Relaxed surfaces of CsTlMnCl4 (P4/nmm)

Miller indices refer to the conventional cell with roughly a = 5.1 Å, c = 16.5 Å. A slab's termination, or an adsorbate's site, needn't be the most stable one. Unless it was free, the lattice is the bulk crystal's, which may come from another functional.

A (001) slab (16 Cl, 4 Cs, 4 Mn and 4 Tl atoms), relaxed in r2SCAN+U:
28
Lattice="7.1971 0 0 0 7.1971 0 0 0 29.3445" pbc="T T F"
Cl 0 1.799 8.197
Cl 3.599 5.398 8.197
Cs 3.599 1.799 8.315
Cs 0 5.398 8.315
Mn 0 1.799 10.726
Mn 3.599 5.398 10.726
Cl 1.799 0 10.755
Cl 5.398 0 10.755
Cl 1.799 3.599 10.755
Cl 5.398 3.599 10.755
Tl 3.599 1.799 12.976
Tl 0 5.398 12.976
Cl 0 1.799 13.237
Cl 3.599 5.398 13.237
Cl 3.599 1.799 16.108
Cl 0 5.398 16.108
Tl 0 1.799 16.369
Tl 3.599 5.398 16.369
Cl 1.799 0 18.589
Cl 5.398 0 18.589
Mn 3.599 1.799 18.619
Cl 1.799 3.599 18.589
Cl 5.398 3.599 18.589
Mn 0 5.398 18.619
Cs 0 1.799 21.029
Cs 3.599 5.398 21.029
Cl 3.599 1.799 21.147
Cl 0 5.398 21.147

A (001) slab (16 Cl, 4 Cs, 4 Mn and 4 Tl atoms), relaxed in r2SCAN+U:
28
Lattice="7.1971 0 0 0 7.1971 0 0 0 29.922" pbc="T T F"
Cl 3.599 1.799 8.214
Cl 0 5.398 8.214
Tl 0 1.799 8.547
Tl 3.599 5.398 8.547
Cl 1.799 0 10.683
Cl 5.398 0 10.683
Mn 3.599 1.799 10.655
Cl 1.799 3.599 10.683
Cl 5.398 3.599 10.683
Mn 0 5.398 10.655
Cs 0 1.799 13.17
Cl 3.599 1.799 13.229
Cl 0 5.398 13.229
Cs 3.599 5.398 13.17
Cl 0 1.799 16.693
Cl 3.599 5.398 16.693
Cs 3.599 1.799 16.752
Cs 0 5.398 16.752
Cl 1.799 0 19.239
Cl 5.398 0 19.239
Cl 1.799 3.599 19.239
Cl 5.398 3.599 19.239
Mn 0 1.799 19.267
Mn 3.599 5.398 19.267
Tl 3.599 1.799 21.375
Tl 0 5.398 21.375
Cl 0 1.799 21.708
Cl 3.599 5.398 21.708

A (110) slab (32 Cl, 8 Cs, 8 Mn and 8 Tl atoms), relaxed in r2SCAN+U:
56
Lattice="7.1971 0 0 0 16.4101 0 0 0 30.7742" pbc="T T F"
Cl 0.69 4.48 8.385
Cl 6.507 11.93 8.385
Cl 4.846 6.374 9.284
Cl 2.351 10.036 9.284
Cl 5.417 1.937 9.734
Mn 5.904 4.315 9.717
Mn 1.293 12.095 9.717
Cl 1.78 14.473 9.734
Cs 1.868 1.756 9.907
Cs 5.329 14.654 9.907
Tl 1.964 6.593 10.179
Tl 5.234 9.817 10.179
Cl 3.44 4.292 11.729
Cl 3.757 12.118 11.729
Cl 7.042 4.471 11.894
Cl 0.155 11.939 11.894
Cl 1.708 1.67 13.483
Cs 5.33 1.837 13.493
Mn 1.778 4.228 13.544
Mn 5.419 12.182 13.544
Cs 1.867 14.573 13.493
Cl 5.489 14.741 13.483
Tl 5.196 6.446 13.812
Cl 1.829 6.759 13.793
Cl 5.368 9.651 13.793
Tl 2.001 9.964 13.812
Cl 3.568 4.154 15.388
Cl 7.167 4.154 15.387
Cl 0.03 12.256 15.387
Cl 3.629 12.256 15.388
Tl 1.598 6.446 16.964
Cl 5.427 6.759 16.981
Cl 1.771 9.651 16.981
Tl 5.599 9.964 16.964
Mn 5.377 4.228 17.231
Mn 1.82 12.182 17.231
Cl 5.307 1.67 17.293
Cs 1.732 1.837 17.283
Cs 5.466 14.573 17.283
Cl 1.89 14.74 17.293
Cl 3.443 4.473 18.88
Cl 3.754 11.938 18.88
Cl 7.038 4.292 19.046
Cl 0.159 12.118 19.046
Tl 5.561 6.594 20.597
Tl 1.636 9.816 20.597
Cs 5.467 1.756 20.869
Cs 1.73 14.654 20.869
Cl 1.819 1.938 21.04
Cl 5.378 14.472 21.04
Mn 2.305 4.316 21.057
Mn 4.892 12.094 21.057
Cl 1.248 6.375 21.49
Cl 5.949 10.035 21.49
Cl 4.288 4.481 22.389
Cl 2.909 11.929 22.389

A (111) slab (48 Cl, 12 Cs, 12 Mn and 12 Tl atoms), relaxed in r2SCAN+U with the first 36 atoms held:
84
Lattice="7.1971 0 0 0 33.6 0 0 0 27.6573" pbc="T T F"
Tl 1.799 5.574 11.705
Tl 5.398 22.374 11.705
Cl 5.398 5.843 11.764
Cl 1.799 22.643 11.764
Cl 1.799 8.645 12.378
Tl 5.398 8.913 12.437
Cl 5.398 25.445 12.378
Tl 1.799 25.713 12.437
Mn 1.799 11.085 12.913
Mn 5.398 27.885 12.913
Cl 0 3.027 12.988
Cl 3.599 3.027 12.988
Cl 0 19.827 12.988
Cl 3.599 19.827 12.988
Cs 5.398 13.491 13.441
Cs 1.799 30.291 13.441
Cl 1.799 13.576 13.46
Cl 5.398 30.376 13.46
Cl 1.799 0.141 14.198
Cs 5.398 0.226 14.216
Cl 5.398 16.941 14.198
Cs 1.799 17.026 14.216
Mn 1.799 2.632 14.744
Cl 0 10.69 14.669
Cl 3.599 10.69 14.669
Mn 5.398 19.432 14.744
Cl 0 27.49 14.669
Cl 3.599 27.49 14.669
Tl 5.398 4.803 15.22
Tl 1.799 21.603 15.22
Cl 1.799 5.072 15.279
Cl 5.398 21.872 15.279
Cl 5.398 7.874 15.893
Cl 1.799 24.674 15.893
Tl 1.799 8.143 15.952
Tl 5.398 24.943 15.952
Cl 5.398 11.582 7.484
Cl 1.799 28.382 7.484
Tl 5.398 6.044 8.764
Tl 1.799 22.844 8.764
Cl 3.611 3.902 9.468
Cl 7.185 3.902 9.468
Cl 0.012 20.702 9.468
Cl 3.586 20.702 9.468
Mn 5.398 12.188 9.646
Mn 1.799 28.988 9.646
Cs 1.799 14.256 9.842
Cs 5.398 31.056 9.842
Cl 5.398 14.556 10.054
Cl 1.799 31.356 10.054
Cs 1.799 1.168 10.577
Cs 5.398 17.968 10.577
Cl 5.398 0.82 10.731
Cl 1.799 17.62 10.731
Cl 0.017 11.426 11.047
Cl 3.582 11.426 11.047
Cl 3.615 28.226 11.047
Cl 7.18 28.226 11.047
Mn 5.398 3.29 11.092
Mn 1.799 20.09 11.092
Cl 0.017 2.291 16.611
Cl 3.582 2.291 16.611
Mn 5.398 10.426 16.565
Cl 3.615 19.091 16.611
Cl 7.18 19.091 16.611
Mn 1.799 27.226 16.565
Cl 5.398 12.897 16.926
Cl 1.799 29.697 16.926
Cs 1.799 12.549 17.081
Cs 5.398 29.349 17.081
Cl 1.799 15.961 17.603
Cl 5.398 32.761 17.603
Cs 5.398 16.261 17.815
Cs 1.799 33.061 17.815
Mn 5.398 1.528 18.011
Mn 1.799 18.328 18.011
Cl 3.611 9.815 18.189
Cl 7.185 9.815 18.189
Cl 0.012 26.615 18.189
Cl 3.586 26.615 18.189
Tl 5.398 7.672 18.893
Tl 1.799 24.472 18.893
Cl 5.398 2.135 20.173
Cl 1.799 18.935 20.173

A (112) slab (32 Cl, 8 Cs, 8 Mn and 8 Tl atoms), relaxed in r2SCAN+U:
56
Lattice="7.1971 0 0 0 17.919 0 0 0 31.7057" pbc="T T F"
Cl 1.799 9.99 7.379
Mn 1.799 9.812 9.617
Cs 5.398 11.775 9.972
Cl 1.799 12.034 10.552
Tl 5.398 2.728 10.671
Cl 3.604 8.687 10.76
Cl 7.192 8.687 10.76
Cl 0.017 0.414 10.953
Cl 3.582 0.414 10.953
Cs 1.799 15.392 11.383
Cl 5.398 15.055 11.511
Cl 5.398 5.747 11.927
Tl 1.799 6.104 12.124
Mn 5.398 17.431 12.353
Mn 5.398 8.141 12.514
Cl 5.398 10.522 13.356
Tl 1.799 1.397 13.476
Cl 5.398 1.898 13.596
Cs 1.799 10.455 13.59
Cl 3.608 16.764 14.163
Cl 7.188 16.764 14.163
Cl 0.024 7.566 14.251
Cl 3.575 7.566 14.251
Cl 1.799 4.549 14.849
Cl 1.799 13.695 14.751
Cs 5.398 13.778 14.786
Tl 5.398 4.705 15.011
Mn 1.799 16.011 15.744
Mn 1.799 6.819 15.962
Tl 5.398 0.206 16.695
Cl 1.799 0.362 16.856
Cs 5.398 9.052 16.922
Cl 1.799 9.136 16.955
Cl 3.608 6.066 17.543
Cl 7.188 6.066 17.543
Cl 0.024 15.264 17.456
Cl 3.575 15.264 17.456
Cl 5.398 3.014 18.11
Cs 1.799 12.375 18.116
Tl 1.799 3.515 18.23
Cl 5.398 12.308 18.35
Mn 5.398 14.689 19.193
Mn 5.398 5.399 19.353
Tl 1.799 16.726 19.583
Cl 5.398 17.083 19.779
Cl 5.398 7.775 20.195
Cs 1.799 7.438 20.324
Cl 0.017 4.497 20.753
Cl 3.581 4.497 20.753
Cl 3.604 14.143 20.946
Cl 7.191 14.143 20.946
Tl 5.398 2.183 21.036
Cl 1.799 10.796 21.154
Cs 5.398 11.055 21.736
Mn 1.799 13.018 22.089
Cl 1.799 12.84 24.327
